Relaxed crystal structures

ZnScGaO4 (R3m), relaxed in r2SCAN+rVV10:
{"group": "R3m", "cell": {"a": 3.264, "c": 25.452}, "sites": [["Zn", "3a", 0, 0, 0], ["Sc", "3a", 0, 0, 0.2169], ["Ga", "3a", 0, 0, 0.4346], ["O", "3a", 0, 0, 0.102], ["O", "3a", 0, 0, 0.3574], ["O", "3a", 0, 0, 0.5113], ["O", "3a", 0, 0, 0.9234]]}

ZnAlBS4 (I-4), relaxed in r2SCAN+rVV10:
{"group": "I-4", "cell": {"a": 5.322, "c": 9.144}, "sites": [["Zn", "2a", 0, 0, 0], ["Al", "2b", 0, 0, 0.5], ["B", "2c", 0, 0.5, 0.25], ["S", "8g", 0.2151, 0.2751, 0.3592]]}

ZnAlBS4 (I-4), relaxed in r2SCAN:
{"group": "I-4", "cell": {"a": 5.351, "c": 9.16}, "sites": [["Zn", "2a", 0, 0, 0], ["Al", "2b", 0, 0, 0.5], ["B", "2c", 0, 0.5, 0.25], ["S", "8g", 0.213, 0.2764, 0.36]]}

Zn2TiO4 (P4322), relaxed in r2SCAN+rVV10:
{"group": "P4_322", "cell": {"a": 5.984, "c": 8.353}, "sites": [["Zn", "4a", 0, 0.243, 0], ["Zn", "4c", 0.2533, 0.2533, 0.625], ["Ti", "4b", 0.5, 0.2376, 0], ["O", "8d", 0.0239, 0.2644, 0.2502], ["O", "8d", 0.265, 0.4843, 0.0164]]}

ZnScGaO4 (P4322), relaxed in r2SCAN+rVV10:
{"group": "P4_322", "cell": {"a": 6.02, "c": 8.488}, "sites": [["Sc", "4a", 0, 0.2612, 0], ["Zn", "4c", 0.2499, 0.2499, 0.625], ["Ga", "4b", 0.5, 0.26, 0], ["O", "8d", 0.0271, 0.2589, 0.2465], ["O", "8d", 0.262, 0.4886, 0.0169]]}
